Relaxed structures from a DFT study of these cases:
- bis(ethylcyclopentadienyl)ruthenium adsorbed on a full inhibitor layer of butylamine (bound by BuNH2 → C4H10N* + ½ H2; 2.5 per nm²) on bare Ru(0001)
- the reaction Ru(EtCp)2 → C14H17Ru* + H* (by C-H scission; Ru(EtCp)2 = bis(ethylcyclopentadienyl)ruthenium) at a full inhibitor layer of butylamine (bound by BuNH2 → C4H10N* + ½ H2; 2.5 per nm²) on bare Ru(0001)
- the reaction [C4H9N]H* + Ru(EtCp)2 → [C4H9N]Ru(EtCp)* + EtCpH (Ru(EtCp)2 = bis(ethylcyclopentadienyl)ruthenium) at a full inhibitor layer of butylamine (bound by BuNH2 → C4H10N* + ½ H2; 2.5 per nm²) on bare Ru(0001)
- bis(ethylcyclopentadienyl)ruthenium adsorbed on a full inhibitor layer of butylamine (bound by BuNH2 → C4H10N* + ½ H2; 2.5 per nm²), less one molecule per cell, on bare Ru(0001)
- the reaction Ru(EtCp)2 → C14H17Ru* + H* (by C-H scission; Ru(EtCp)2 = bis(ethylcyclopentadienyl)ruthenium) at a full inhibitor layer of butylamine (bound by BuNH2 → C4H10N* + ½ H2; 2.5 per nm²), less one molecule per cell, on bare Ru(0001)

They can include metastable forms and reference structures, such as a clean host or a free molecule. Learned potentials proposed many of the starting structures, and made any amorphous part.

A slab (C26H48N3Ru101), relaxed in r2SCAN+rVV10 with the first 50 atoms held:
178
Lattice="13.485 0 0 -6.7425 11.6784 0 0 0 30" pbc="T T F"
Ru 0 1.557 6
Ru 2.697 1.557 6
Ru 5.394 1.557 6
Ru 8.091 1.557 6
Ru 10.788 1.557 6
Ru -1.349 3.893 6
Ru 1.348 3.893 6
Ru 4.045 3.893 6
Ru 6.742 3.893 6
Ru 9.439 3.893 6
Ru -2.697 6.229 6
Ru 0 6.229 6
Ru 2.697 6.229 6
Ru 5.394 6.229 6
Ru 8.091 6.229 6
Ru -4.046 8.564 6
Ru -1.349 8.564 6
Ru 1.348 8.564 6
Ru 4.045 8.564 6
Ru 6.742 8.564 6
Ru -5.394 10.9 6
Ru -2.697 10.9 6
Ru 0 10.9 6
Ru 2.697 10.9 6
Ru 5.394 10.9 6
Ru 1.348 0.779 8.126
Ru 4.045 0.779 8.126
Ru 6.742 0.779 8.126
Ru 9.439 0.779 8.126
Ru 12.136 0.779 8.126
Ru 0 3.114 8.126
Ru 2.697 3.114 8.126
Ru 5.394 3.114 8.126
Ru 8.091 3.114 8.126
Ru 10.788 3.114 8.126
Ru -1.349 5.45 8.126
Ru 1.348 5.45 8.126
Ru 4.045 5.45 8.126
Ru 6.742 5.45 8.126
Ru 9.439 5.45 8.126
Ru -2.697 7.786 8.126
Ru 0 7.786 8.126
Ru 2.697 7.786 8.126
Ru 5.394 7.786 8.126
Ru 8.091 7.786 8.126
Ru -4.046 10.121 8.126
Ru -1.349 10.121 8.126
Ru 1.348 10.121 8.126
Ru 4.045 10.121 8.126
Ru 6.742 10.121 8.126
Ru 10.786 1.554 10.237
Ru -1.352 3.889 10.236
Ru 6.742 3.898 10.235
Ru 5.396 6.234 10.224
Ru 8.095 6.221 10.242
Ru 4.036 8.545 10.247
Ru -4.043 8.557 10.244
Ru -1.351 8.571 10.247
Ru 6.737 8.555 10.244
Ru -2.686 10.903 10.234
Ru 2.685 10.919 10.237
Ru 5.399 10.918 10.237
Ru 2.691 1.549 10.274
Ru -0.005 1.559 10.258
Ru 5.39 1.558 10.252
Ru 8.094 1.556 10.262
Ru 1.345 3.899 10.253
Ru 4.044 3.901 10.26
Ru 9.438 3.896 10.254
Ru -2.692 6.226 10.253
Ru 0.006 6.236 10.254
Ru 2.703 6.23 10.25
Ru 1.363 8.544 10.265
Ru -5.397 10.91 10.26
Ru -0.015 10.897 10.261
Ru 4.049 0.802 12.284
Ru 6.728 0.778 12.343
Ru 9.443 0.793 12.286
Ru -0.043 3.149 12.277
Ru 2.704 3.148 12.329
Ru 5.387 3.135 12.273
Ru 8.102 3.101 12.281
Ru 10.806 3.104 12.287
Ru 4.081 5.428 12.326
Ru -1.315 5.452 12.287
Ru 1.333 5.46 12.318
Ru 9.477 5.456 12.336
Ru -2.674 7.778 12.277
Ru -0.04 7.768 12.3
Ru 5.395 7.769 12.341
Ru 8.09 7.802 12.274
Ru -4.062 10.09 12.279
Ru 1.328 10.124 12.277
Ru 6.758 10.088 12.263
Ru 4.026 10.151 12.274
Ru 1.324 0.757 12.352
Ru 12.121 0.771 12.387
Ru 6.774 5.431 12.356
Ru -1.4 10.135 12.376
Ru 2.652 7.79 12.547
C 3.886 8.913 14.09
H 4.04 10.048 14.135
H 2.312 2.508 14.177
H 1.431 10.18 14.342
H -3.856 10.101 14.44
N 1.159 0.474 14.549
N 6.501 0.678 14.51
H 4.413 0.778 14.537
C 7.052 5.305 14.501
N 9.478 5.615 14.511
C 5.003 8.015 14.451
C -1.691 10.366 14.526
C 12.204 0.449 14.552
H 7.907 3.292 14.628
Ru 2.87 5.567 14.59
H -5.611 11.136 14.641
H 10.913 2.911 14.712
H 6.149 3.408 14.692
H 0.167 4.106 14.683
H 8.106 7.181 14.665
C 2.661 8.472 14.721
H 5.578 11.037 14.665
H 10.057 0.5 14.808
C 2.306 3.411 14.816
H 6.119 5.759 14.817
H -3.22 6.203 14.773
H -2.944 8.669 14.843
H 7.259 0.111 14.877
H 6.639 1.615 14.874
H 9.661 4.689 14.891
H 5.898 8.486 14.865
C 5.21 0.127 14.967
H 1.998 0.775 15.039
C 8.196 6.142 15.022
H 0.592 8.766 15.006
C -2.984 9.747 15.041
H -0.876 9.798 14.984
H -0.012 2.112 15.081
C 7.07 3.889 15.061
C 1.514 9.347 15.084
C -0.046 1.032 15.193
C 1.127 4.154 15.182
C 10.956 0.842 15.348
C 4.367 6.982 15.327
C 10.821 2.327 15.644
C 3.014 7.385 15.609
C 3.351 3.766 15.732
H 4.335 3.327 15.778
H 5.136 0.247 16.063
H 9.853 2.553 16.1
H 8.227 6.185 16.125
H 4.966 6.51 16.098
H -1.366 5.048 16.162
H 10.956 0.305 16.312
H -0.016 0.812 16.278
H 11.602 2.676 16.322
C 1.418 4.946 16.309
H 0.374 6.8 16.441
C -3.33 9.972 16.516
C 1.626 9.981 16.475
C 7.123 3.776 16.589
C 2.795 4.715 16.637
H 2.545 7.306 16.582
H 2.523 10.595 16.557
H 0.756 10.607 16.694
H -3.555 11.019 16.738
H -4.203 9.38 16.802
H 7.005 2.74 16.924
H 8.07 4.138 16.995
H 6.322 4.368 17.041
C 0.455 5.863 17.004
C -0.941 5.262 17.145
H 1.67 9.211 17.247
H -2.495 9.674 17.157
H 3.328 5.195 17.447
H -0.913 4.328 17.709
H -1.61 5.955 17.659
H 0.853 6.122 17.99

A slab (C26H48N3Ru101), relaxed in r2SCAN+rVV10 with the first 50 atoms held:
178
Lattice="13.485 0 0 -6.7425 11.6784 0 0 0 30" pbc="T T F"
Ru 0 1.557 6
Ru 2.697 1.557 6
Ru 5.394 1.557 6
Ru 8.091 1.557 6
Ru 10.788 1.557 6
Ru -1.349 3.893 6
Ru 1.348 3.893 6
Ru 4.045 3.893 6
Ru 6.742 3.893 6
Ru 9.439 3.893 6
Ru -2.697 6.229 6
Ru 0 6.229 6
Ru 2.697 6.229 6
Ru 5.394 6.229 6
Ru 8.091 6.229 6
Ru -4.046 8.564 6
Ru -1.349 8.564 6
Ru 1.348 8.564 6
Ru 4.045 8.564 6
Ru 6.742 8.564 6
Ru -5.394 10.9 6
Ru -2.697 10.9 6
Ru 0 10.9 6
Ru 2.697 10.9 6
Ru 5.394 10.9 6
Ru 1.348 0.779 8.126
Ru 4.045 0.779 8.126
Ru 6.742 0.779 8.126
Ru 9.439 0.779 8.126
Ru 12.136 0.779 8.126
Ru 0 3.114 8.126
Ru 2.697 3.114 8.126
Ru 5.394 3.114 8.126
Ru 8.091 3.114 8.126
Ru 10.788 3.114 8.126
Ru -1.349 5.45 8.126
Ru 1.348 5.45 8.126
Ru 4.045 5.45 8.126
Ru 6.742 5.45 8.126
Ru 9.439 5.45 8.126
Ru -2.697 7.786 8.126
Ru 0 7.786 8.126
Ru 2.697 7.786 8.126
Ru 5.394 7.786 8.126
Ru 8.091 7.786 8.126
Ru -4.046 10.121 8.126
Ru -1.349 10.121 8.126
Ru 1.348 10.121 8.126
Ru 4.045 10.121 8.126
Ru 6.742 10.121 8.126
Ru 10.791 1.553 10.241
Ru -1.347 3.891 10.23
Ru 6.745 3.894 10.233
Ru 0.001 6.241 10.247
Ru 5.389 6.225 10.225
Ru 8.087 6.22 10.244
Ru -4.042 8.555 10.248
Ru -1.351 8.571 10.246
Ru 1.36 8.552 10.247
Ru 4.026 8.552 10.232
Ru 6.749 8.564 10.242
Ru -2.687 10.901 10.24
Ru 2.691 10.9 10.242
Ru 5.4 10.915 10.244
Ru 5.396 1.548 10.255
Ru -0.005 1.552 10.257
Ru 2.698 1.554 10.274
Ru 8.092 1.559 10.266
Ru 1.345 3.894 10.253
Ru 4.048 3.898 10.255
Ru 9.436 3.9 10.255
Ru -2.696 6.226 10.251
Ru 2.703 6.236 10.26
Ru -5.392 10.906 10.268
Ru -0.005 10.893 10.269
Ru 1.343 0.778 12.347
Ru 4.049 0.808 12.287
Ru 6.742 0.761 12.347
Ru 9.446 0.801 12.284
Ru 2.71 3.144 12.312
Ru 5.378 3.119 12.278
Ru 8.109 3.098 12.286
Ru 10.794 3.125 12.276
Ru -0.017 3.153 12.273
Ru -1.317 5.449 12.285
Ru 1.293 5.427 12.321
Ru 4.086 5.386 12.331
Ru 9.459 5.469 12.345
Ru -2.669 7.779 12.275
Ru -0.022 7.773 12.296
Ru 5.407 7.764 12.275
Ru 8.102 7.794 12.273
Ru -4.057 10.093 12.288
Ru 1.347 10.095 12.283
Ru 4.04 10.149 12.304
Ru 6.767 10.101 12.296
Ru 12.12 0.85 12.393
Ru 6.748 5.413 12.368
Ru -1.384 10.122 12.388
Ru 2.69 7.76 12.601
C 5.229 9.451 14.24
C 5.132 8.009 14.348
C 3.922 10.05 14.415
N 6.61 0.6 14.519
N 1.176 0.687 14.526
C 6.96 5.278 14.532
Ru 2.659 5.703 14.507
N 9.378 5.675 14.517
C 3.686 7.721 14.498
C 2.953 8.976 14.535
H 6.169 9.951 14.499
H -3.807 10.213 14.462
C 12.234 0.956 14.579
H 2.36 2.811 14.645
H 7.907 3.306 14.629
H 7.962 7.199 14.647
H 1.026 9.869 14.633
C -1.629 10.291 14.554
H 4.538 0.7 14.691
H 0.215 2.514 14.702
H 11.267 3.598 14.749
H 7.397 0.035 14.831
H 6.152 3.337 14.775
H -3.341 6.284 14.794
H -3.021 8.69 14.83
H -5.713 11.386 14.762
H 5.525 11.581 14.838
H 10.12 1.332 14.901
H 6.759 1.53 14.897
H 9.581 4.759 14.906
H 6.006 5.673 14.894
H 5.861 7.475 14.942
H 3.736 11.01 14.862
C 5.35 0.03 15.042
H 2.061 0.946 14.953
C 8.083 6.168 15.024
H -0.863 9.64 14.993
C 0.066 1.497 15.064
C 7.065 3.865 15.098
H 0.14 4.365 15.058
C -2.97 9.764 15.053
C 1.66 9.211 15.249
C 2.285 3.695 15.264
H -0.674 6.948 15.347
H 1.109 8.269 15.291
C 11.077 1.538 15.406
H 3.465 7.049 15.391
C 1.113 4.504 15.499
C 11.156 3.029 15.687
C 3.357 4.254 16.018
H 5.362 0.096 16.144
H 4.368 3.883 16.065
H 8.124 6.239 16.126
H 0.128 1.527 16.169
H 10.26 3.37 16.214
H -1.471 3.276 16.317
H -1.411 5.686 16.329
H 11.037 1.017 16.378
C 1.426 5.513 16.45
C -0.849 6.623 16.379
C -3.301 9.985 16.532
C 7.201 3.763 16.622
C 1.825 9.83 16.639
H 2.282 10.822 16.588
C 2.821 5.371 16.728
H -4.22 9.457 16.805
H -3.443 11.041 16.773
H -1.479 7.364 16.876
H 7.135 2.726 16.965
H 8.156 4.158 16.976
H 6.411 4.333 17.12
C 0.462 6.428 17.134
H 0.855 9.928 17.135
H -2.495 9.61 17.172
H 0.942 7.393 17.317
H 2.469 9.21 17.269
H 3.388 6.017 17.387
H 0.245 6.016 18.129

A slab (C12H30N3Ru100), relaxed in r2SCAN+rVV10 with the first 50 atoms held:
145
Lattice="13.485 0 0 -6.7425 11.6784 0 0 0 25" pbc="T T F"
Ru 0 1.557 6
Ru 2.697 1.557 6
Ru 5.394 1.557 6
Ru 8.091 1.557 6
Ru 10.788 1.557 6
Ru -1.349 3.893 6
Ru 1.348 3.893 6
Ru 4.045 3.893 6
Ru 6.742 3.893 6
Ru 9.439 3.893 6
Ru -2.697 6.229 6
Ru 0 6.229 6
Ru 2.697 6.229 6
Ru 5.394 6.229 6
Ru 8.091 6.229 6
Ru -4.046 8.564 6
Ru -1.349 8.564 6
Ru 1.348 8.564 6
Ru 4.045 8.564 6
Ru 6.742 8.564 6
Ru -5.394 10.9 6
Ru -2.697 10.9 6
Ru 0 10.9 6
Ru 2.697 10.9 6
Ru 5.394 10.9 6
Ru 1.348 0.779 8.126
Ru 4.045 0.779 8.126
Ru 6.742 0.779 8.126
Ru 9.439 0.779 8.126
Ru 12.136 0.779 8.126
Ru 0 3.114 8.126
Ru 2.697 3.114 8.126
Ru 5.394 3.114 8.126
Ru 8.091 3.114 8.126
Ru 10.788 3.114 8.126
Ru -1.349 5.45 8.126
Ru 1.348 5.45 8.126
Ru 4.045 5.45 8.126
Ru 6.742 5.45 8.126
Ru 9.439 5.45 8.126
Ru -2.697 7.786 8.126
Ru 0 7.786 8.126
Ru 2.697 7.786 8.126
Ru 5.394 7.786 8.126
Ru 8.091 7.786 8.126
Ru -4.046 10.121 8.126
Ru -1.349 10.121 8.126
Ru 1.348 10.121 8.126
Ru 4.045 10.121 8.126
Ru 6.742 10.121 8.126
Ru 10.79 1.552 10.246
Ru -1.346 3.895 10.245
Ru 1.345 3.891 10.25
Ru 6.745 3.899 10.233
Ru 5.393 6.23 10.242
Ru 8.087 6.222 10.249
Ru -4.047 8.563 10.25
Ru -1.347 8.567 10.244
Ru 1.347 8.564 10.243
Ru -2.693 10.901 10.231
Ru 2.696 10.903 10.246
Ru 5.393 10.911 10.245
Ru -0.005 1.554 10.253
Ru 2.7 1.558 10.26
Ru 5.394 1.554 10.258
Ru 8.093 1.559 10.265
Ru 4.041 3.896 10.253
Ru 9.434 3.898 10.259
Ru -2.694 6.227 10.264
Ru 0.002 6.228 10.259
Ru 2.697 6.228 10.253
Ru 4.045 8.563 10.26
Ru 6.74 8.561 10.259
Ru -5.394 10.904 10.255
Ru -0.005 10.898 10.252
Ru 1.351 0.789 12.345
Ru 4.037 0.801 12.292
Ru 6.741 0.763 12.349
Ru 9.446 0.774 12.295
Ru 2.714 3.137 12.298
Ru 5.363 3.127 12.286
Ru 8.098 3.1 12.286
Ru 10.795 3.111 12.291
Ru 0.001 3.152 12.294
Ru 4.026 5.447 12.298
Ru -1.316 5.452 12.301
Ru 1.352 5.451 12.316
Ru 9.449 5.457 12.35
Ru -2.676 7.791 12.288
Ru 0.014 7.76 12.292
Ru 2.698 7.787 12.307
Ru 5.377 7.8 12.295
Ru 8.08 7.813 12.291
Ru -4.058 10.108 12.287
Ru 1.386 10.096 12.286
Ru 4.037 10.095 12.299
Ru 6.74 10.081 12.291
Ru 12.126 0.779 12.37
Ru 6.739 5.448 12.364
Ru -1.357 10.116 12.352
N 6.653 0.577 14.521
C 12.26 0.631 14.536
N 1.231 0.815 14.523
C 6.865 5.441 14.531
N 9.332 5.589 14.526
C -1.342 10.128 14.515
H 10.81 3.016 14.572
H -2.548 8.362 14.635
H 7.612 3.41 14.716
H 5.86 3.565 14.75
H 8.056 7.242 14.66
H 5.692 11.232 14.695
H 7.503 0.079 14.784
H 4.584 0.439 14.767
H 10.125 0.543 14.816
H 2.036 1.344 14.848
H -0.041 2.432 14.836
H -3.339 6.109 14.844
H -0.418 9.6 14.804
H -3.467 9.843 14.81
H -5.389 11.53 14.827
H 6.72 1.508 14.921
H 9.431 4.647 14.896
H 5.978 5.997 14.862
C 8.08 6.202 15.025
C -0.019 1.362 15.091
C 6.787 4.034 15.124
C -2.517 9.362 15.11
C -1.265 11.539 15.062
C 10.997 0.986 15.326
C 10.761 2.473 15.536
H 9.775 2.657 15.975
H 8.119 6.26 16.126
H 0.02 1.29 16.194
H 11.514 2.927 16.185
H -1.214 11.556 16.163
H 11.037 0.503 16.316
C -2.499 9.167 16.628
C 6.8 3.951 16.653
H -3.32 8.52 16.946
H -1.561 8.707 16.948
H 6.627 2.927 16.998
H 7.753 4.278 17.075
H 6.014 4.581 17.075
H -2.608 10.114 17.162

A slab (C12H30N3Ru100), relaxed in r2SCAN+rVV10 with the first 50 atoms held:
145
Lattice="13.485 0 0 -6.7425 11.6784 0 0 0 25" pbc="T T F"
Ru 0 1.557 6
Ru 2.697 1.557 6
Ru 5.394 1.557 6
Ru 8.091 1.557 6
Ru 10.788 1.557 6
Ru -1.349 3.893 6
Ru 1.348 3.893 6
Ru 4.045 3.893 6
Ru 6.742 3.893 6
Ru 9.439 3.893 6
Ru -2.697 6.229 6
Ru 0 6.229 6
Ru 2.697 6.229 6
Ru 5.394 6.229 6
Ru 8.091 6.229 6
Ru -4.046 8.564 6
Ru -1.349 8.564 6
Ru 1.348 8.564 6
Ru 4.045 8.564 6
Ru 6.742 8.564 6
Ru -5.394 10.9 6
Ru -2.697 10.9 6
Ru 0 10.9 6
Ru 2.697 10.9 6
Ru 5.394 10.9 6
Ru 1.348 0.779 8.126
Ru 4.045 0.779 8.126
Ru 6.742 0.779 8.126
Ru 9.439 0.779 8.126
Ru 12.136 0.779 8.126
Ru 0 3.114 8.126
Ru 2.697 3.114 8.126
Ru 5.394 3.114 8.126
Ru 8.091 3.114 8.126
Ru 10.788 3.114 8.126
Ru -1.349 5.45 8.126
Ru 1.348 5.45 8.126
Ru 4.045 5.45 8.126
Ru 6.742 5.45 8.126
Ru 9.439 5.45 8.126
Ru -2.697 7.786 8.126
Ru 0 7.786 8.126
Ru 2.697 7.786 8.126
Ru 5.394 7.786 8.126
Ru 8.091 7.786 8.126
Ru -4.046 10.121 8.126
Ru -1.349 10.121 8.126
Ru 1.348 10.121 8.126
Ru 4.045 10.121 8.126
Ru 6.742 10.121 8.126
Ru 10.792 1.55 10.244
Ru -0.003 1.553 10.247
Ru -1.348 3.895 10.248
Ru 6.745 3.9 10.234
Ru 5.393 6.229 10.242
Ru 8.088 6.224 10.249
Ru -4.047 8.562 10.25
Ru -1.348 8.567 10.244
Ru 1.348 8.565 10.242
Ru -2.692 10.902 10.232
Ru 5.396 10.904 10.238
Ru 2.699 1.557 10.261
Ru 5.393 1.555 10.258
Ru 8.092 1.56 10.263
Ru 1.347 3.894 10.251
Ru 4.042 3.897 10.254
Ru 9.438 3.898 10.263
Ru -2.694 6.229 10.265
Ru 0.002 6.228 10.259
Ru 2.697 6.228 10.254
Ru 4.045 8.564 10.259
Ru 6.74 8.559 10.257
Ru -5.394 10.904 10.256
Ru -0.005 10.898 10.252
Ru 2.697 10.904 10.251
Ru 1.342 0.788 12.348
Ru 4.034 0.801 12.293
Ru 6.739 0.763 12.348
Ru 9.444 0.766 12.291
Ru 2.716 3.135 12.298
Ru 5.363 3.127 12.286
Ru 8.092 3.105 12.284
Ru 10.799 3.112 12.293
Ru 0.006 3.153 12.29
Ru 4.026 5.446 12.298
Ru -1.316 5.457 12.302
Ru 1.354 5.455 12.316
Ru -2.677 7.792 12.289
Ru 0.014 7.761 12.291
Ru 2.699 7.789 12.306
Ru 5.378 7.802 12.295
Ru 8.077 7.817 12.292
Ru -4.058 10.111 12.29
Ru 1.385 10.096 12.287
Ru 4.04 10.103 12.301
Ru 6.742 10.081 12.289
Ru 12.125 0.788 12.358
Ru 6.742 5.449 12.365
Ru 9.449 5.46 12.351
Ru -1.359 10.116 12.353
N 6.654 0.57 14.52
N 1.131 0.821 14.518
C 12.143 0.924 14.52
C 6.871 5.422 14.532
N 9.337 5.576 14.531
C -1.352 10.13 14.515
H 10.91 2.702 14.571
H -2.577 8.375 14.626
H 10.021 1.177 14.656
H 0.031 2.586 14.745
H 7.629 3.392 14.712
H 5.875 3.539 14.734
H 8.059 7.223 14.679
H 7.498 0.061 14.777
H 4.583 0.445 14.759
H -3.335 6.098 14.848
H -0.432 9.599 14.809
H -3.48 9.865 14.811
H -5.635 11.525 14.811
H 1.985 1.23 14.89
H 6.731 1.498 14.926
H 9.442 4.63 14.89
H 5.982 5.973 14.864
H 5.327 11.564 14.878
C -0.056 1.528 15.049
C 10.927 1.685 15.03
C 8.083 6.181 15.037
C 6.797 4.011 15.116
C -2.535 9.373 15.105
C -1.27 11.541 15.06
H -0.013 1.509 16.15
H 8.12 6.227 16.138
H -1.223 11.562 16.161
C 10.797 1.851 16.547
C 6.798 3.92 16.645
C -2.516 9.167 16.622
H 9.831 2.293 16.807
H -3.344 8.526 16.936
H -1.582 8.693 16.935
H 10.866 0.882 17.048
H 11.575 2.499 16.955
H 6.635 2.893 16.985
H 7.743 4.257 17.078
H 6 4.539 17.062
H -2.611 10.11 17.164

A slab (C26H48N3Ru101), relaxed in r2SCAN+rVV10 with the first 50 atoms held:
178
Lattice="13.485 0 0 -6.7425 11.6784 0 0 0 30" pbc="T T F"
Ru 0 1.557 6
Ru 2.697 1.557 6
Ru 5.394 1.557 6
Ru 8.091 1.557 6
Ru 10.788 1.557 6
Ru -1.349 3.893 6
Ru 1.348 3.893 6
Ru 4.045 3.893 6
Ru 6.742 3.893 6
Ru 9.439 3.893 6
Ru -2.697 6.229 6
Ru 0 6.229 6
Ru 2.697 6.229 6
Ru 5.394 6.229 6
Ru 8.091 6.229 6
Ru -4.046 8.564 6
Ru -1.349 8.564 6
Ru 1.348 8.564 6
Ru 4.045 8.564 6
Ru 6.742 8.564 6
Ru -5.394 10.9 6
Ru -2.697 10.9 6
Ru 0 10.9 6
Ru 2.697 10.9 6
Ru 5.394 10.9 6
Ru 1.348 0.779 8.126
Ru 4.045 0.779 8.126
Ru 6.742 0.779 8.126
Ru 9.439 0.779 8.126
Ru 12.136 0.779 8.126
Ru 0 3.114 8.126
Ru 2.697 3.114 8.126
Ru 5.394 3.114 8.126
Ru 8.091 3.114 8.126
Ru 10.788 3.114 8.126
Ru -1.349 5.45 8.126
Ru 1.348 5.45 8.126
Ru 4.045 5.45 8.126
Ru 6.742 5.45 8.126
Ru 9.439 5.45 8.126
Ru -2.697 7.786 8.126
Ru 0 7.786 8.126
Ru 2.697 7.786 8.126
Ru 5.394 7.786 8.126
Ru 8.091 7.786 8.126
Ru -4.046 10.121 8.126
Ru -1.349 10.121 8.126
Ru 1.348 10.121 8.126
Ru 4.045 10.121 8.126
Ru 6.742 10.121 8.126
Ru 5.401 1.546 10.244
Ru 10.79 1.544 10.237
Ru -1.339 3.898 10.243
Ru 4.046 3.893 10.233
Ru 6.753 3.902 10.229
Ru -2.698 6.231 10.246
Ru 0.008 6.227 10.244
Ru 2.695 6.229 10.247
Ru 8.087 6.225 10.248
Ru -4.05 8.563 10.25
Ru -1.354 8.565 10.242
Ru 1.332 8.562 10.221
Ru 4.049 8.566 10.246
Ru -2.687 10.901 10.231
Ru 2.695 10.915 10.242
Ru 5.399 10.908 10.242
Ru 0 1.55 10.255
Ru 2.705 1.556 10.271
Ru 8.1 1.554 10.264
Ru 1.346 3.91 10.258
Ru 9.44 3.897 10.252
Ru 5.407 6.248 10.258
Ru 6.721 8.541 10.275
Ru -5.394 10.902 10.262
Ru -0.007 10.898 10.251
Ru 5.388 3.123 12.249
Ru 1.371 0.795 12.342
Ru 4.063 0.794 12.283
Ru 6.749 0.754 12.344
Ru 9.465 0.773 12.284
Ru -0.028 3.122 12.297
Ru 2.739 3.112 12.287
Ru 8.109 3.096 12.282
Ru 10.794 3.09 12.282
Ru 4.13 5.427 12.282
Ru -1.34 5.459 12.303
Ru 9.479 5.455 12.337
Ru -2.691 7.794 12.279
Ru -0.006 7.764 12.284
Ru 2.663 7.824 12.28
Ru 8.102 7.807 12.292
Ru -4.054 10.109 12.281
Ru 1.358 10.091 12.269
Ru 4.045 10.133 12.323
Ru 6.793 10.107 12.276
Ru 12.155 0.807 12.394
Ru 6.789 5.406 12.365
Ru -1.365 10.108 12.363
Ru 1.431 5.438 12.564
Ru 5.328 7.798 12.602
H -0.073 4.71 13.363
H 4.53 10.268 14.199
C 4.411 9.147 14.305
H 3.688 3.562 14.408
Ru 3.26 6.62 14.439
N 6.627 0.561 14.511
N 1.361 1.009 14.521
C 1.974 5.042 14.523
C 7.012 5.182 14.497
N 9.432 5.555 14.515
C -1.459 10.173 14.528
H 2.025 10.276 14.542
C 12.418 0.748 14.568
H 10.802 2.993 14.613
H 7.885 3.172 14.604
H 4.547 0.527 14.706
H 0.056 2.619 14.748
H 6.121 3.271 14.681
H 8.023 7.076 14.712
H -2.699 8.44 14.717
C 5.593 8.362 14.681
H 7.439 0.024 14.801
H 2.151 1.592 14.792
H 6.056 5.605 14.795
H -3.288 6.153 14.814
H 6.566 8.837 14.821
H -3.602 9.934 14.771
H 5.964 11.38 14.761
H 1.521 0.079 14.903
H 10.304 0.515 14.95
H 6.737 1.487 14.911
H 9.637 4.628 14.879
H 0.054 7.085 14.869
H -0.571 9.623 14.864
C 7.042 3.76 15.041
C 3.031 4.185 15.018
C 8.137 6.033 15.04
C -1.335 11.593 15.039
C 0.108 1.565 15.066
C 3.275 8.693 15.143
C -2.666 9.464 15.13
H 1.152 8.886 15.168
C 2.032 9.504 15.339
C 11.167 1.019 15.408
H -1.258 5.098 15.402
C 10.838 2.489 15.597
C 1.467 5.723 15.711
C 5.103 7.428 15.711
C 0.247 6.583 15.828
H 9.867 2.62 16.083
H 8.174 6.045 16.144
C 3.81 7.791 16.131
H -1.313 11.642 16.142
H 0.158 1.575 16.171
H 11.592 3.006 16.193
C -0.996 5.783 16.213
H 5.738 6.765 16.277
H 11.296 0.569 16.406
C 3.006 4.177 16.446
H -1.844 6.449 16.403
C 7.098 3.641 16.569
H 0.419 7.366 16.577
C -2.694 9.375 16.659
C 1.934 10.158 16.717
H 1.009 10.733 16.816
H 6.99 2.603 16.899
C 2.063 5.095 16.861
H 2.777 10.825 16.904
H 8.04 4.011 16.979
H 6.286 4.219 17.018
H 3.322 7.454 17.035
H -3.51 8.73 16.997
H -1.756 8.958 17.038
H 3.654 3.587 17.081
H -0.824 5.192 17.116
H -2.836 10.352 17.126
H 1.926 9.4 17.503
H 1.817 5.336 17.889
